Relaxed structures: I41md NbAs(101) on P63/mmc Ti2GaN(0001)

3 cells of NbAs(101) on 8 of Ti2GaN(0001), with [13-1] along [5-4-10]; the film is strained by +0.1% and −2.0% in the plane and +0.8% along its normal. The learned potential PET-MAD placed the film on the substrate, for up to three pairs of terminations. DFT then relaxed up to 6 Å on each side of the interface, with the rest of the substrate held and the rest of the film rigid, and the same atoms of each slab alone.

The interface (24 As, 16 Ga, 16 N, 24 Nb and 32 Ti atoms), relaxed in r2SCAN+rVV10:
112
Lattice="-1.4965 7.7761 0 -7.4826 -2.592 0 0 0 40.32" pbc="T T F"
Ga -7.485 -0.865 7.432
Ga -4.492 -0.865 7.432
Ga -5.989 1.727 7.432
Ga -2.996 1.727 7.432
Ga -7.485 4.319 7.432
Ga -4.492 4.319 7.432
Ga -1.499 4.319 7.432
Ga -2.996 6.911 7.432
Ti -5.99 -1.728 9.589
Ti -7.486 0.864 9.589
Ti -4.493 0.864 9.589
Ti -1.5 0.864 9.589
Ti -5.99 3.456 9.589
Ti -2.997 3.456 9.589
Ti -4.493 6.048 9.589
Ti -1.5 6.048 9.589
N -5.991 0.001 10.742
N -2.998 0.001 10.742
N -0.005 0.002 10.742
N -7.487 2.594 10.742
N -4.494 2.594 10.742
N -1.501 2.594 10.742
N -5.991 5.186 10.742
N -2.998 5.186 10.742
Ti -7.488 -0.863 11.898
Ti -4.495 -0.863 11.898
Ti -5.991 1.729 11.898
Ti -2.998 1.729 11.898
Ti -7.488 4.321 11.898
Ti -4.495 4.321 11.898
Ti -1.502 4.321 11.898
Ti -2.998 6.913 11.898
Ga -5.986 -1.728 14.033
Ga -7.483 0.864 14.033
Ga -4.49 0.864 14.033
Ga -1.496 0.864 14.033
Ga -5.986 3.456 14.033
Ga -2.993 3.456 14.033
Ga -4.49 6.048 14.033
Ga -1.496 6.048 14.033
Ti -7.482 -0.863 16.194
Ti -4.496 -0.849 16.19
Ti -5.984 1.72 16.197
Ti -2.989 1.714 16.19
Ti -7.501 4.303 16.176
Ti -4.47 4.318 16.156
Ti -1.479 4.319 16.193
Ti -3.016 6.901 16.198
N -4.471 2.563 17.343
N -1.462 2.573 17.326
N -5.999 5.235 17.267
N -3.012 5.173 17.321
N -1.517 7.751 17.278
N -6.01 0.014 17.354
N -3.011 -0.023 17.363
N -7.489 2.617 17.37
Ti -5.936 3.545 18.339
Ti -2.959 3.426 18.448
Ti -6.051 -1.696 18.451
Ti -4.488 0.786 18.535
Ti -1.493 0.839 18.497
Ti -7.466 0.914 18.55
Ti -4.537 5.998 18.542
Ti -1.572 6.018 18.516
As -3.075 1.676 20.433
As -8.942 5.032 20.457
As -6.145 3.143 20.661
Nb -0.615 2.283 20.999
Nb -3.749 4.188 20.962
Nb -6.452 5.76 20.956
Nb -2.29 -0.558 21.646
Nb -5.264 1.115 21.804
Nb -8.337 2.866 21.807
As -6.414 -0.902 22.874
As -2.021 3.456 22.859
As -4.949 5.221 22.942
As -3.555 0.648 23.682
As -6.586 2.367 23.707
As -2.11 6.722 23.681
Nb -1.143 1.423 24.271
Nb -4.157 3.121 24.301
Nb -7.149 4.845 24.307
Nb -5.755 0.322 25.099
Nb -1.291 4.653 25.094
Nb -4.264 6.391 25.128
As -6.942 -1.704 26.226
As -2.452 2.616 26.226
As -5.445 4.344 26.226
As -4.066 -0.179 27.038
As -7.059 1.548 27.038
As -2.569 5.869 27.038
Nb -1.642 0.564 27.63
Nb -4.635 2.292 27.63
Nb -7.628 4.019 27.63
Nb -6.249 -0.506 28.451
Nb -1.759 3.814 28.451
Nb -4.752 5.542 28.451
As -7.435 -2.558 29.537
As -2.946 1.762 29.537
As -5.939 3.49 29.537
As -4.558 -1.037 30.431
As -7.551 0.691 30.431
As -3.062 5.011 30.431
Nb -2.109 -0.245 31.009
Nb -5.102 1.483 31.009
Nb -8.095 3.211 31.009
Nb -6.798 -1.464 31.689
Nb -2.308 2.856 31.689
Nb -5.301 4.585 31.689
As -3.398 1.003 32.973
As -6.391 2.731 32.973
As -1.902 7.051 32.973

The strained slab of I41md NbAs(101) alone (24 As and 24 Nb atoms), relaxed in r2SCAN+rVV10:
48
Lattice="-1.4965 7.7761 0 -7.4826 -2.592 0 0 0 25.6" pbc="T T F"
As -3.132 1.472 6.491
As -6.125 3.2 6.491
As -1.635 7.52 6.491
Nb -0.739 2.162 7.178
Nb -3.732 3.89 7.178
Nb -6.725 5.618 7.178
Nb -2.286 -0.519 7.936
Nb -5.279 1.209 7.936
Nb -8.272 2.937 7.936
As -6.462 -0.84 8.99
As -1.973 3.48 8.99
As -4.966 5.208 8.99
As -3.597 0.666 9.847
As -6.59 2.394 9.847
As -2.101 6.714 9.847
Nb -1.171 1.412 10.387
Nb -4.164 3.14 10.387
Nb -7.157 4.868 10.387
Nb -5.791 0.322 11.217
Nb -1.301 4.643 11.217
Nb -4.294 6.37 11.217
As -6.967 -1.713 12.339
As -2.477 2.607 12.339
As -5.47 4.335 12.339
As -4.091 -0.189 13.15
As -7.084 1.539 13.15
As -2.594 5.859 13.15
Nb -1.666 0.554 13.743
Nb -4.659 2.282 13.743
Nb -7.652 4.01 13.743
Nb -6.274 -0.516 14.563
Nb -1.784 3.805 14.563
Nb -4.777 5.532 14.563
As -7.46 -2.568 15.649
As -2.971 1.752 15.649
As -5.964 3.48 15.649
As -4.583 -1.047 16.544
As -7.576 0.681 16.544
As -3.086 5.002 16.544
Nb -2.134 -0.255 17.121
Nb -5.127 1.473 17.121
Nb -8.12 3.202 17.121
Nb -6.823 -1.473 17.802
Nb -2.333 2.847 17.802
Nb -5.326 4.575 17.802
As -3.423 0.993 19.085
As -6.416 2.721 19.085
As -1.927 7.041 19.085

The interface (24 As, 16 Ga, 16 N, 24 Nb and 32 Ti atoms), relaxed in r2SCAN+rVV10:
112
Lattice="-1.4965 7.7761 0 -7.4826 -2.592 0 0 0 38.4" pbc="T T F"
Ga -7.485 -0.865 6.785
Ga -4.492 -0.865 6.785
Ga -5.989 1.727 6.785
Ga -2.996 1.727 6.785
Ga -7.485 4.319 6.785
Ga -4.492 4.319 6.785
Ga -1.499 4.319 6.785
Ga -2.996 6.911 6.785
Ti -5.99 -1.728 8.941
Ti -7.486 0.864 8.941
Ti -4.493 0.864 8.941
Ti -1.5 0.864 8.941
Ti -5.99 3.456 8.941
Ti -2.997 3.456 8.941
Ti -4.493 6.048 8.941
Ti -1.5 6.048 8.941
N -5.991 0.001 10.095
N -2.998 0.001 10.095
N -0.005 0.002 10.095
N -7.487 2.594 10.095
N -4.494 2.594 10.095
N -1.501 2.594 10.095
N -5.991 5.186 10.095
N -2.998 5.186 10.095
Ti -7.488 -0.863 11.251
Ti -4.495 -0.863 11.251
Ti -5.991 1.729 11.251
Ti -2.998 1.729 11.251
Ti -7.488 4.321 11.251
Ti -4.495 4.321 11.251
Ti -1.502 4.321 11.251
Ti -2.998 6.913 11.251
Ga -5.986 -1.728 13.385
Ga -7.483 0.864 13.385
Ga -4.49 0.864 13.385
Ga -1.496 0.864 13.385
Ga -5.986 3.456 13.385
Ga -2.993 3.456 13.385
Ga -4.49 6.048 13.385
Ga -1.496 6.048 13.385
Ti -5.979 1.718 15.544
Ti -7.465 4.331 15.536
Ti -4.497 4.314 15.538
Ti -1.474 4.29 15.526
Ti -3.002 6.905 15.519
Ti -7.454 -0.859 15.561
Ti -4.496 -0.868 15.568
Ti -2.978 1.741 15.551
N -2.975 -0.006 16.634
N -3.058 5.169 16.644
N -5.979 -0.022 16.741
N -7.446 2.58 16.682
N -4.48 2.614 16.698
N -1.485 2.613 16.73
N -8.967 5.177 16.665
N -5.997 5.211 16.682
Ti -1.538 5.988 17.656
Ti -4.466 0.854 17.803
Ti -1.447 0.892 17.786
Ti -6 3.505 17.824
Ti -7.431 0.851 17.911
Ti -2.993 3.519 17.861
Ti -4.553 6.077 17.919
Ti -5.997 -1.791 18.021
As -2.83 0.306 19.725
As -5.755 1.936 19.714
As -8.575 3.942 19.836
As -7.484 -0.802 20.135
As -5.842 5.155 20.167
As -2.951 3.427 20.397
Nb -5.012 -0.169 20.955
Nb -8.016 1.637 20.979
Nb -3.447 5.942 20.952
Nb -2.058 1.443 21.867
Nb -5.111 3.197 21.86
Nb -8.022 5.008 21.915
As -3.264 -0.606 22.898
As -6.275 1.129 22.901
As -1.759 5.496 22.935
As -0.387 0.965 23.799
As -3.386 2.671 23.756
As -6.361 4.408 23.793
Nb -5.436 -0.889 24.327
Nb -0.962 3.431 24.323
Nb -3.941 5.148 24.326
Nb -2.583 0.603 25.149
Nb -5.575 2.331 25.149
Nb -8.569 4.059 25.149
As -6.748 0.303 26.271
As -2.258 4.623 26.271
As -5.251 6.351 26.271
As -0.919 0.029 27.089
As -3.912 1.757 27.089
As -6.905 3.485 27.089
Nb -5.963 -1.798 27.591
Nb -1.474 2.522 27.591
Nb -4.467 4.25 27.591
Nb -3.078 -0.254 28.539
Nb -6.071 1.474 28.539
Nb -1.582 5.794 28.539
As -7.279 -0.623 29.448
As -2.789 3.698 29.448
As -5.782 5.426 29.448
As -4.385 0.94 30.612
As -7.378 2.668 30.612
As -2.888 6.989 30.612
Nb -1.874 1.826 30.957
Nb -4.867 3.554 30.957
Nb -7.86 5.282 30.957
Nb -6.755 0.301 31.659
Nb -2.265 4.621 31.659
Nb -5.258 6.349 31.659

The strained slab of I41md NbAs(101) alone (24 As and 24 Nb atoms), relaxed in r2SCAN+rVV10:
48
Lattice="-1.4965 7.7761 0 -7.4826 -2.592 0 0 0 25.6" pbc="T T F"
As -2.708 0.383 6.769
As -5.701 2.111 6.769
As -8.694 3.839 6.769
As -7.377 -0.791 7.585
As -2.887 3.529 7.585
As -5.88 5.257 7.585
Nb -4.929 -0.007 8.147
Nb -7.922 1.721 8.147
Nb -3.432 6.041 8.147
Nb -2.074 1.481 8.97
Nb -5.067 3.209 8.97
Nb -8.06 4.938 8.97
As -3.251 -0.558 10.094
As -6.244 1.17 10.094
As -1.755 5.49 10.094
As -0.382 0.956 10.937
As -3.375 2.684 10.937
As -6.368 4.412 10.937
Nb -5.436 -0.885 11.516
Nb -0.946 3.435 11.516
Nb -3.939 5.163 11.516
Nb -2.564 0.632 12.337
Nb -5.557 2.36 12.337
Nb -8.55 4.088 12.337
As -6.729 0.331 13.459
As -2.24 4.652 13.459
As -5.233 6.38 13.459
As -0.901 0.058 14.278
As -3.894 1.786 14.278
As -6.887 3.514 14.278
Nb -5.945 -1.769 14.78
Nb -1.455 2.551 14.78
Nb -4.448 4.279 14.78
Nb -3.06 -0.225 15.728
Nb -6.053 1.503 15.728
Nb -1.564 5.823 15.728
As -7.26 -0.594 16.636
As -2.771 3.726 16.636
As -5.764 5.454 16.636
As -4.366 0.969 17.801
As -7.359 2.697 17.801
As -2.87 7.017 17.801
Nb -1.856 1.855 18.146
Nb -4.849 3.583 18.146
Nb -7.842 5.311 18.146
Nb -6.737 0.33 18.848
Nb -2.247 4.65 18.848
Nb -5.24 6.378 18.848
